Relaxed structures: F-43m SiGe(110) on Fd-3m C(100)

3 cells of SiGe(110) on 10 of C(100), with [001] along [01-3]; the film is strained by +1.7% and −4.1% in the plane and +0.3% along its normal. The learned potential PET-MAD placed the film on the substrate, for up to three pairs of terminations. DFT then relaxed up to 6 Å on each side of the interface, with the rest of the substrate held and the rest of the film rigid, and the same atoms of each slab alone.

The interface (C160Ge36H26Si36), relaxed in r2SCAN+rVV10:
258
Lattice="2.5165 5.0329 0 -10.0658 5.0329 0 0 0 51.84" pbc="T T F"
H -0.246 1.26 6.653
H -5.279 3.776 6.653
H -2.762 3.776 6.653
H -0.246 3.776 6.653
H -7.795 6.293 6.653
H -5.279 6.293 6.653
H -2.762 6.293 6.653
H -0.246 6.293 6.653
H -7.795 8.809 6.653
H -5.279 8.809 6.653
H -1.362 1.256 7.418
H -6.395 3.772 7.418
H -3.878 3.772 7.418
H -1.362 3.772 7.418
H 1.155 3.772 7.418
H -8.911 6.288 7.418
H -6.395 6.288 7.418
H -3.878 6.288 7.418
H -1.362 6.288 7.418
H -6.395 8.805 7.418
C -2.368 1.259 7.67
C 0.149 1.259 7.67
C -7.401 3.776 7.67
C -4.884 3.776 7.67
C -2.368 3.775 7.67
C 0.148 3.775 7.67
C -7.401 6.292 7.67
C -4.884 6.292 7.67
C -2.368 6.292 7.67
C -7.401 8.808 7.67
C -2.522 2.517 8.505
C -0.005 2.517 8.505
C -7.555 5.034 8.505
C -5.038 5.034 8.505
C -2.522 5.034 8.505
C -0.005 5.034 8.505
C 2.511 5.034 8.505
C -7.555 7.55 8.505
C -5.038 7.55 8.505
C -2.522 7.55 8.505
C -3.776 2.517 9.404
C -1.26 2.517 9.404
C 1.257 2.517 9.404
C -8.809 5.033 9.404
C -6.293 5.033 9.404
C -3.776 5.033 9.404
C -1.26 5.033 9.404
C 1.257 5.033 9.404
C -6.293 7.55 9.404
C -3.776 7.55 9.404
C -1.258 1.258 10.287
C -6.291 3.775 10.287
C -3.774 3.775 10.287
C -1.258 3.775 10.287
C 1.259 3.774 10.287
C -8.807 6.291 10.287
C -6.291 6.291 10.287
C -3.774 6.291 10.287
C -1.258 6.291 10.287
C -6.291 8.807 10.287
C -2.517 1.258 11.175
C 0 1.258 11.175
C -7.549 3.774 11.175
C -5.033 3.774 11.175
C -2.517 3.774 11.175
C 0 3.774 11.175
C -7.55 6.291 11.175
C -5.033 6.291 11.175
C -2.517 6.291 11.175
C -7.55 8.807 11.175
C 0 0 12.061
C -5.033 2.517 12.061
C -2.517 2.517 12.061
C 0 2.517 12.061
C -7.549 5.033 12.061
C -5.033 5.033 12.061
C -2.517 5.033 12.061
C 0 5.033 12.061
C -7.549 7.549 12.061
C -5.033 7.549 12.061
C -3.775 2.517 12.951
C -1.258 2.517 12.951
C 1.258 2.517 12.951
C -8.808 5.033 12.951
C -6.291 5.033 12.951
C -3.775 5.033 12.951
C -1.258 5.033 12.951
C 1.258 5.033 12.951
C -6.291 7.549 12.951
C -3.775 7.549 12.951
C -1.258 1.258 13.84
C -6.291 3.775 13.84
C -3.775 3.775 13.84
C -1.258 3.775 13.84
C 1.258 3.775 13.84
C -8.808 6.291 13.84
C -6.291 6.291 13.84
C -3.775 6.291 13.84
C -1.258 6.291 13.84
C -6.291 8.808 13.84
C -2.516 1.258 14.73
C 0 1.258 14.73
C -7.549 3.775 14.73
C -5.033 3.775 14.73
C -2.517 3.775 14.73
C 0 3.775 14.73
C -7.549 6.291 14.73
C -5.033 6.291 14.73
C -2.517 6.291 14.73
C -7.549 8.808 14.73
C 0 0 15.62
C -5.033 2.517 15.62
C -2.517 2.517 15.62
C 0 2.517 15.62
C -7.549 5.033 15.62
C -5.033 5.033 15.62
C -2.517 5.033 15.62
C 0 5.033 15.62
C -7.549 7.549 15.62
C -5.033 7.549 15.62
C -3.775 2.517 16.509
C -1.258 2.517 16.509
C 1.258 2.517 16.509
C -8.808 5.033 16.509
C -6.291 5.033 16.509
C -3.775 5.033 16.509
C -1.258 5.033 16.509
C 1.258 5.033 16.509
C -6.291 7.549 16.509
C -3.775 7.549 16.509
C -1.263 1.249 17.404
C -6.288 3.784 17.404
C -3.772 3.774 17.392
C -1.258 3.772 17.396
C 1.257 3.776 17.403
C -8.81 6.295 17.401
C -6.289 6.29 17.404
C -3.771 6.293 17.396
C -1.259 6.292 17.39
C -6.289 8.804 17.401
C -0.003 1.252 18.291
C -7.548 3.779 18.29
C -5.018 3.801 18.293
C -2.519 3.752 18.269
C -0.004 3.793 18.297
C -7.546 6.311 18.296
C -5.025 6.269 18.296
C -2.51 6.314 18.27
C -0.016 6.267 18.293
C -7.553 8.79 18.296
C -0.005 2.556 19.15
C -2.516 5.032 19.089
C -5.026 7.503 19.149
C -2.53 2.432 19.181
C -5.021 2.605 19.18
C -5.015 5.016 19.245
C -7.558 5.088 19.166
C -0.016 5.051 19.241
C -7.55 7.553 19.227
C -7.541 10.01 19.173
C -1.265 2.482 20.041
C -1.355 5.031 20.05
C -3.767 7.582 20.046
C -3.775 2.517 20.141
C 1.205 2.536 20.102
C -8.805 5.032 20.063
C -3.674 5.04 20.057
C -6.236 7.53 20.101
C -6.309 5.038 20.151
C 1.276 5.03 20.156
C -0.792 1.264 20.846
C -1.63 3.727 20.838
C -6.763 3.772 20.837
C -3.388 6.34 20.834
C -3.296 3.777 20.944
C -9.193 6.284 20.912
C -1.739 6.288 20.926
C -5.887 8.813 20.896
C 1.202 3.771 21.041
C -6.294 6.294 21.034
Si -0.375 3.706 22.245
Si -7.753 6.394 22.255
Ge -4.658 6.362 22.361
Ge -7.349 8.684 22.35
Si -3.536 4.377 22.759
Ge -1.43 5.676 22.816
Ge -0.776 2.114 24.154
Si -4.186 8.009 24.183
Ge -7.601 5.192 24.302
Si -7.426 9.961 24.332
Si -3.062 1.618 24.671
Ge -4.417 3.461 24.664
Si -0.242 3.115 26.288
Si -7.007 6.487 26.267
Ge -4.721 6.999 26.296
Ge -8.023 8.658 26.279
Si -3.667 4.912 26.371
Ge -1.293 5.198 26.381
Ge -0.901 1.927 28.268
Ge -4.256 3.604 28.268
Ge -7.612 5.282 28.268
Si -0.705 6.51 28.268
Si -4.06 8.188 28.268
Si -7.415 9.865 28.268
Si -0.285 3.155 30.23
Si -3.64 4.832 30.23
Ge -1.321 5.282 30.23
Si -6.996 6.51 30.23
Ge -4.676 6.96 30.23
Ge -8.031 8.637 30.23
Ge -0.901 1.927 32.192
Ge -4.256 3.604 32.192
Ge -7.612 5.282 32.192
Si -0.705 6.51 32.191
Si -4.06 8.188 32.191
Si -7.415 9.865 32.191
Si -0.285 3.155 34.153
Si -3.64 4.832 34.153
Ge -1.321 5.282 34.154
Si -6.996 6.51 34.153
Ge -4.676 6.96 34.154
Ge -8.031 8.637 34.154
Ge -0.901 1.927 36.115
Ge -4.256 3.604 36.115
Ge -7.612 5.282 36.115
Si -0.705 6.51 36.115
Si -4.06 8.188 36.115
Si -7.415 9.865 36.115
Si -0.285 3.155 38.077
Si -3.64 4.832 38.077
Ge -1.321 5.282 38.077
Si -6.996 6.51 38.077
Ge -4.676 6.96 38.077
Ge -8.031 8.637 38.077
Ge -0.896 1.927 40.037
Ge -4.252 3.605 40.037
Ge -7.607 5.282 40.037
Si -0.701 6.511 40.036
Si -4.057 8.189 40.036
Si -7.412 9.867 40.036
Si -0.277 3.16 41.995
Si -3.633 4.838 41.995
Ge -1.312 5.284 41.995
Si -6.988 6.515 41.995
Ge -4.668 6.961 41.995
Ge -8.023 8.639 41.995
Ge -0.902 1.912 43.917
Ge -4.257 3.589 43.917
Ge -7.613 5.267 43.917
Si -0.692 6.525 43.932
Si -4.048 8.203 43.932
Si -7.403 9.88 43.932
H -1.082 5.751 45.148
H -4.437 7.428 45.148
H -7.793 9.106 45.148
H -0.509 2.704 45.175
H -3.865 4.381 45.175
H -7.22 6.059 45.175

The strained slab of F-43m SiGe(110) alone (Ge36H6Si36), relaxed in r2SCAN+rVV10:
78
Lattice="2.5165 5.0329 0 -10.0658 5.0329 0 0 0 38.4" pbc="T T F"
Ge -1.23 5.49 7.668
Ge -4.585 7.167 7.668
Ge -7.941 8.845 7.668
Si -0.091 3.574 8.47
Si -3.446 5.252 8.47
Si -6.801 6.929 8.47
Ge -0.924 1.91 9.929
Ge -4.279 3.588 9.929
Ge -7.634 5.265 9.929
Si -0.733 6.485 9.859
Si -4.089 8.162 9.859
Si -7.444 9.84 9.859
Si -0.296 3.166 11.897
Si -3.652 4.843 11.897
Ge -1.326 5.301 11.871
Si -7.007 6.521 11.897
Ge -4.681 6.979 11.871
Ge -8.036 8.656 11.871
Ge -0.917 1.931 13.853
Ge -4.272 3.609 13.853
Ge -7.628 5.286 13.853
Si -0.72 6.514 13.852
Si -4.076 8.192 13.852
Si -7.431 9.87 13.852
Si -0.301 3.159 15.814
Si -3.656 4.837 15.814
Ge -1.337 5.286 15.815
Si -7.011 6.514 15.814
Ge -4.692 6.964 15.815
Ge -8.047 8.642 15.815
Ge -0.917 1.931 17.777
Ge -4.272 3.609 17.777
Ge -7.628 5.286 17.777
Si -0.72 6.514 17.776
Si -4.076 8.192 17.776
Si -7.431 9.87 17.776
Si -0.301 3.159 19.738
Si -3.656 4.837 19.738
Ge -1.337 5.286 19.738
Si -7.011 6.514 19.738
Ge -4.692 6.964 19.738
Ge -8.047 8.642 19.738
Ge -0.917 1.931 21.7
Ge -4.272 3.609 21.7
Ge -7.628 5.286 21.7
Si -0.72 6.514 21.7
Si -4.076 8.192 21.7
Si -7.431 9.87 21.7
Si -0.301 3.159 23.662
Si -3.656 4.837 23.662
Ge -1.337 5.286 23.662
Si -7.011 6.514 23.662
Ge -4.692 6.964 23.662
Ge -8.047 8.642 23.662
Ge -0.912 1.931 25.621
Ge -4.267 3.609 25.621
Ge -7.623 5.287 25.621
Si -0.717 6.515 25.621
Si -4.072 8.193 25.621
Si -7.428 9.871 25.621
Si -0.293 3.164 27.58
Si -3.649 4.842 27.58
Ge -1.328 5.288 27.58
Si -7.004 6.519 27.58
Ge -4.684 6.965 27.58
Ge -8.039 8.643 27.58
Ge -0.918 1.916 29.502
Ge -4.273 3.593 29.502
Ge -7.628 5.271 29.502
Si -0.708 6.529 29.517
Si -4.064 8.207 29.517
Si -7.419 9.885 29.517
H -1.098 5.755 30.733
H -4.453 7.432 30.733
H -7.808 9.11 30.733
H -0.525 2.708 30.76
H -3.881 4.386 30.76
H -7.236 6.063 30.76
